Relaxed structures from a DFT study of one Mn atom on free-standing monolayer 1T-PtS2 with two S vacancies, one in each face and as close as they can be

They can include metastable forms and reference structures, such as a clean host or a free molecule. Learned potentials proposed many of the starting structures, and made any amorphous part.

A slab (MnPt16S30, net moment 3 μB), relaxed in r2SCAN+rVV10:
47
Lattice="14.0943 0 0 -7.0471 12.206 0 0 0 16" pbc="T T F"
S -4.427 11.721 6.424
S -2.622 8.613 6.502
S 0.902 8.661 6.535
S -0.853 11.709 6.545
S 4.429 2.571 6.569
S -0.878 5.54 6.643
S 2.646 5.533 6.551
S 9.753 5.492 6.636
S 6.208 5.607 6.621
S 7.935 8.689 6.582
S 4.504 8.789 6.594
S 0.784 2.435 6.655
S 8.013 2.536 6.662
S 2.706 11.739 6.698
S 11.584 2.352 6.849
Pt 13.511 0.725 7.267
Pt 2.614 1.502 7.689
Pt 2.687 7.645 7.748
Pt -2.668 10.682 7.708
Pt -6.172 10.78 7.684
Pt 6.156 1.521 7.823
Pt 4.416 4.568 7.836
Pt -4.382 7.617 7.779
Pt -0.86 7.631 7.793
Pt 6.217 7.696 7.848
Pt 0.896 10.68 7.824
Pt 0.885 4.552 7.885
Pt 7.955 4.572 7.898
Pt 9.681 1.485 8.032
Pt -2.586 4.562 7.984
Pt 4.472 10.76 7.955
S -4.427 9.701 8.926
S 4.339 0.48 8.98
S 4.425 6.641 9.039
S 0.953 6.667 9.023
S -0.914 9.664 9.017
S 7.844 0.484 9.119
S 2.648 3.478 9.057
S 6.162 3.553 9.103
S 7.963 6.641 9.089
S -2.641 6.664 9.057
S 2.601 9.593 9.074
S 6.268 9.791 9.061
Mn 12.534 1.925 9.204
S 9.693 3.574 9.235
S -0.788 4.047 9.51
S 11.049 0.234 9.576

A slab (MnPt16S30, net moment 3 μB), relaxed in r2SCAN+rVV10:
47
Lattice="14.0943 0 0 -7.0471 12.206 0 0 0 16" pbc="T T F"
S 0.871 8.64 6.547
S 0.819 2.358 6.556
S 4.459 2.579 6.592
S 7.938 2.57 6.635
S 2.624 5.521 6.579
S -0.895 5.564 6.634
S 9.712 5.569 6.643
S -2.65 8.652 6.567
S 4.443 8.686 6.576
S 7.893 8.775 6.641
S -4.43 11.703 6.562
S -0.877 11.716 6.583
S 2.667 11.72 6.577
S 11.53 2.52 6.694
S 6.151 5.616 6.659
Pt 13.151 0.943 7.385
Pt 2.62 1.443 7.799
Pt -0.89 7.634 7.821
Pt 2.644 7.619 7.785
Pt -4.427 7.677 7.827
Pt -2.661 10.688 7.8
Pt 0.893 10.68 7.807
Pt -6.189 10.886 7.837
Pt 6.164 1.529 7.861
Pt 9.707 1.536 7.863
Pt -2.625 4.569 7.939
Pt 0.849 4.56 7.867
Pt 4.395 4.568 7.879
Pt 7.927 4.599 7.891
Pt 6.181 7.707 7.877
Pt 4.396 10.696 7.876
S 11.547 0.494 8.978
S 0.898 6.617 9.042
S 2.629 9.625 9.028
S 4.374 0.494 9.067
S 7.938 0.493 9.082
S 2.587 3.474 9.146
S 6.162 3.566 9.128
S 9.683 3.554 9.144
S 4.395 6.639 9.081
S -2.678 6.676 9.087
S 7.934 6.664 9.116
S -4.381 9.691 9.085
S -0.876 9.661 9.063
S 6.2 9.808 9.069
Mn 0.432 2.012 9.169
S -0.857 3.95 9.453

A slab (MnPt16S30, net moment 1 μB), relaxed in r2SCAN+rVV10:
47
Lattice="14.0943 0 0 -7.0471 12.206 0 0 0 16" pbc="T T F"
S -4.448 11.734 6.424
S 2.625 5.546 6.549
S -2.643 8.626 6.502
S 0.881 8.674 6.534
S -0.874 11.721 6.545
S 4.408 2.583 6.568
S 9.732 5.506 6.635
S -0.898 5.552 6.642
S 6.188 5.62 6.62
S 7.914 8.703 6.583
S 4.483 8.803 6.593
S 0.763 2.446 6.656
S 7.992 2.549 6.661
S 2.684 11.752 6.697
S 11.562 2.364 6.847
Pt 13.488 0.735 7.268
Pt 2.593 1.515 7.689
Pt 2.667 7.658 7.746
Pt -2.688 10.695 7.708
Pt -6.192 10.793 7.685
Pt 6.135 1.534 7.822
Pt 4.395 4.581 7.834
Pt -4.402 7.629 7.779
Pt -0.881 7.643 7.792
Pt 6.196 7.71 7.847
Pt 0.875 10.693 7.823
Pt 0.864 4.564 7.884
Pt 7.934 4.585 7.897
Pt 9.66 1.498 8.031
Pt -2.607 4.574 7.983
Pt 4.45 10.773 7.955
S -4.448 9.713 8.926
S 4.319 0.493 8.98
S 0.932 6.679 9.021
S 4.403 6.654 9.037
S -0.935 9.676 9.016
S 7.823 0.496 9.118
S 2.628 3.491 9.056
S 6.141 3.566 9.102
S -2.662 6.676 9.057
S 7.942 6.654 9.089
S 2.579 9.605 9.073
S 6.247 9.805 9.061
Mn 12.512 1.938 9.203
S 9.672 3.587 9.234
S -0.809 4.059 9.508
S 11.027 0.247 9.576

A slab (MnPt16S30, net moment 1 μB), relaxed in r2SCAN+rVV10:
47
Lattice="14.0943 0 0 -7.0471 12.206 0 0 0 16" pbc="T T F"
S 0.818 2.543 6.674
S 4.4 2.574 6.717
S 7.904 2.559 6.749
S 11.397 2.608 6.653
S -0.925 5.63 6.709
S 2.597 5.609 6.723
S 6.127 5.615 6.739
S 9.649 5.629 6.734
S -2.691 8.679 6.702
S 0.851 8.681 6.699
S 4.398 8.712 6.747
S 7.866 8.666 6.728
S -4.529 11.735 6.713
S -0.916 11.731 6.725
S 2.686 11.73 6.733
Pt 2.571 1.557 7.922
Pt -0.917 7.67 7.948
Pt -2.715 10.72 7.94
Pt 0.874 10.717 7.949
Pt 6.133 1.544 7.992
Pt 9.702 1.558 7.976
Mn -0.981 1.696 7.955
Pt 0.821 4.588 7.953
Pt 4.356 4.592 7.981
Pt 7.892 4.601 7.982
Pt 11.419 4.613 7.97
Pt 2.614 7.663 7.953
Pt 6.13 7.659 7.996
Pt 9.648 7.667 7.973
Pt 4.432 10.721 8.014
Pt 7.843 10.694 7.974
S 4.316 0.541 9.193
S 7.934 0.534 9.215
S 11.54 0.54 9.202
S 2.571 3.56 9.202
S 6.127 3.584 9.232
S 9.668 3.589 9.225
S 0.838 6.639 9.194
S 4.356 6.636 9.222
S 7.895 6.637 9.234
S -2.672 6.653 9.211
S -4.457 9.716 9.179
S -0.922 9.707 9.19
S 2.58 9.675 9.213
S 6.145 9.715 9.232
Pt 0.666 0.632 9.347
S -0.917 3.645 9.276

A slab (MnPt16S30, net moment 1 μB), relaxed in r2SCAN+rVV10:
47
Lattice="14.0943 0 0 -7.0471 12.206 0 0 0 16" pbc="T T F"
S -5.241 12.097 6.421
S 7.976 8.381 6.712
S 4.418 2.541 6.939
S 0.774 2.651 6.897
S 7.949 2.503 6.992
S 11.486 2.507 7.01
S 9.719 5.511 6.955
S -0.861 5.599 6.99
S 2.662 5.594 6.978
S 6.191 5.561 6.968
S -2.58 8.63 6.957
S 0.922 8.624 6.985
S 4.444 8.669 6.959
S -0.898 11.663 6.986
S 2.705 11.697 6.972
Mn -4.801 10.119 7.43
Pt 7.07 11.266 7.653
Pt 2.511 1.546 7.968
Pt -0.816 1.522 8.191
Pt 6.139 1.504 8.204
Pt 9.74 1.501 8.245
Pt -2.61 4.542 8.234
Pt 7.946 4.538 8.224
Pt 0.892 4.585 8.228
Pt 4.419 4.55 8.207
Pt -4.341 7.54 8.195
Pt 2.695 7.633 8.225
Pt 6.234 7.647 8.163
Pt 0.922 10.672 8.207
Pt -0.815 7.614 8.271
Pt -2.533 10.631 8.322
Pt 4.451 10.661 8.259
S 4.24 0.503 9.317
S 6.313 9.787 9.271
S 2.642 3.465 9.417
S 4.486 6.631 9.439
S 7.969 6.594 9.433
S 7.927 0.497 9.451
S 11.567 0.486 9.451
S 6.168 3.531 9.463
S 9.715 3.536 9.49
S -0.844 3.559 9.482
S -2.603 6.578 9.488
S 0.941 6.619 9.51
S 2.65 9.658 9.468
S -4.236 9.53 9.579
S -0.691 9.589 9.572

A slab (MnPt16S30, net moment 1 μB), relaxed in r2SCAN+rVV10:
47
Lattice="14.0943 0 0 -7.0471 12.206 0 0 0 16" pbc="T T F"
S 4.483 2.591 6.625
S 0.856 8.635 6.649
S 0.808 2.429 6.717
S 7.91 2.526 6.71
S 11.361 2.523 6.662
S -0.919 5.559 6.657
S 2.612 5.57 6.685
S 6.14 5.591 6.71
S 9.659 5.579 6.702
S -2.695 8.635 6.657
S 7.863 8.582 6.662
S 4.413 8.684 6.716
S -4.542 11.695 6.717
S -0.92 11.687 6.685
S 2.678 11.69 6.716
Pt 2.614 1.512 7.915
Pt 6.14 1.512 7.941
Pt 0.835 4.528 7.905
Pt 11.423 4.543 7.927
Pt 4.377 4.565 7.941
Pt 7.901 4.564 7.95
Pt -0.916 7.611 7.889
Pt 2.621 7.626 7.912
Pt 9.643 7.625 7.927
Pt -2.711 10.669 7.905
Pt 0.865 10.667 7.912
Pt 13.174 1.426 8.008
Pt 9.671 1.504 7.972
Pt 6.136 7.627 7.972
Pt 4.42 10.692 8.021
Pt 7.82 10.7 8.008
S -0.91 3.514 9.149
S 0.838 6.59 9.14
S -0.924 9.641 9.14
S -4.461 9.665 9.149
S 4.352 0.488 9.171
S 7.897 0.474 9.196
S 11.44 0.48 9.235
S 2.596 3.529 9.171
S 6.137 3.546 9.193
S 9.665 3.547 9.202
S -2.663 6.602 9.163
S 4.357 6.606 9.196
S 7.902 6.601 9.202
S 2.586 9.633 9.167
S 6.134 9.671 9.235
Mn 0.905 0.525 9.375

A slab (MnPt16S30, net moment 1 μB), relaxed in r2SCAN+rVV10:
47
Lattice="14.0943 0 0 -7.0471 12.206 0 0 0 16" pbc="T T F"
S 11.407 2.617 6.725
Pt 6.179 11.942 6.653
S 0.822 2.482 6.8
S 4.438 2.604 6.79
S 7.936 2.594 6.807
S -0.884 5.628 6.777
S 2.629 5.602 6.788
S 9.68 5.641 6.791
S 6.16 5.653 6.813
S -2.637 8.687 6.769
S 0.891 8.691 6.771
S 4.431 8.738 6.81
S 7.92 8.718 6.824
S -4.427 11.742 6.771
S -0.867 11.752 6.781
S 2.69 11.76 6.8
Pt 2.604 1.522 7.99
Pt 6.161 1.567 8.05
Pt 9.721 1.583 8.048
Mn -0.967 1.696 8.043
Pt -2.647 4.623 8.031
Pt 0.858 4.583 8.026
Pt -4.406 7.685 8.03
Pt -0.872 7.671 8.02
Pt 2.654 7.667 8.012
Pt -2.639 10.727 8.007
Pt 0.904 10.729 8.021
Pt -6.124 10.761 8.029
Pt 4.387 4.601 8.054
Pt 7.922 4.629 8.054
Pt 6.179 7.711 8.063
Pt 4.425 10.758 8.08
S 4.362 0.547 9.256
S 7.949 0.555 9.279
S 11.495 0.564 9.326
S 2.604 3.539 9.27
S -0.899 3.637 9.347
S 6.162 3.603 9.304
S 9.692 3.616 9.292
S 0.89 6.639 9.253
S -2.641 6.663 9.268
S 4.404 6.659 9.278
S 7.935 6.67 9.301
S -4.38 9.727 9.276
S -0.868 9.707 9.263
S 2.629 9.683 9.286
S 6.207 9.79 9.29

A slab (MnPt16S30, net moment 1 μB), relaxed in r2SCAN+rVV10:
47
Lattice="14.0943 0 0 -7.0471 12.206 0 0 0 16" pbc="T T F"
S 7.747 2.599 6.429
S 11.294 2.658 6.42
S 4.407 2.529 6.534
S 6.118 5.569 6.493
S 9.662 5.61 6.514
S 7.902 8.631 6.522
S -2.657 8.652 6.512
S 0.891 8.656 6.538
S -0.911 5.593 6.567
S 2.572 5.556 6.562
S 4.417 8.722 6.585
S -4.51 11.701 6.552
S -0.87 11.69 6.55
S 0.746 2.401 6.728
S 2.817 11.684 6.683
Pt 2.606 1.526 7.744
Pt 9.59 1.557 7.676
Pt 7.874 4.573 7.731
Pt 6.135 1.515 7.794
Pt 0.824 4.54 7.837
Pt 4.363 4.555 7.778
Pt 11.399 4.646 7.805
Pt -0.887 7.649 7.777
Pt 2.64 7.637 7.794
Pt 6.166 7.603 7.775
Pt 9.668 7.645 7.768
Pt -2.682 10.687 7.758
Pt 0.918 10.683 7.797
Pt 7.874 10.666 7.813
Pt 4.547 10.642 8.034
Pt -0.018 0.923 8.343
Mn 11.855 2.07 8.572
S 4.353 0.49 9.03
S 7.955 0.524 9.014
S 2.614 3.519 9.042
S 6.136 3.563 9.017
S 9.639 3.556 9.044
S 0.867 6.626 9.032
S 4.396 6.593 9.024
S 7.92 6.588 9.012
S -2.661 6.676 9.046
S -4.427 9.68 8.994
S -0.891 9.684 9.009
S 6.283 9.537 9.107
S 2.64 9.647 9.062
S -0.917 3.805 9.288
S 12.298 0.091 9.58

A slab (MnPt16S30, net moment 1 μB), relaxed in r2SCAN+rVV10:
47
Lattice="14.0943 0 0 -7.0471 12.206 0 0 0 16" pbc="T T F"
S 0.856 2.417 6.709
S 4.434 2.525 6.711
S 7.932 2.501 6.735
S 11.444 2.48 6.725
S -0.872 5.537 6.696
S 2.659 5.548 6.719
S 9.705 5.545 6.73
S 6.174 5.57 6.745
S -2.629 8.593 6.705
S 0.902 8.605 6.693
S 7.962 8.574 6.653
S 4.46 8.671 6.73
S -4.433 11.644 6.672
S -0.886 11.652 6.718
S 2.703 11.661 6.744
Pt 2.639 1.45 7.918
Pt 0.884 4.497 7.934
Pt -0.859 7.579 7.942
Pt 2.676 7.607 7.943
Pt -2.658 10.625 7.95
Pt 0.902 10.64 7.948
Pt 13.188 1.445 7.971
Pt 6.16 1.478 7.976
Pt 9.703 1.481 7.992
Pt 4.409 4.541 7.986
Pt 7.936 4.537 7.977
Pt 11.469 4.523 7.967
Pt 6.206 7.626 7.973
Pt 9.71 7.585 7.966
Mn -6.064 10.515 7.957
Pt 4.459 10.687 8.012
S 4.374 0.448 9.197
S 7.929 0.456 9.217
S 11.49 0.467 9.23
S -0.856 3.492 9.175
S 2.632 3.47 9.188
S 6.173 3.516 9.226
S 9.701 3.521 9.229
S -2.616 6.567 9.206
S 0.903 6.555 9.183
S 4.434 6.606 9.209
S 7.947 6.58 9.22
S -0.873 9.614 9.189
S 2.625 9.603 9.209
S 6.243 9.726 9.2
Pt 0.887 0.266 9.347
S -4.345 9.593 9.272
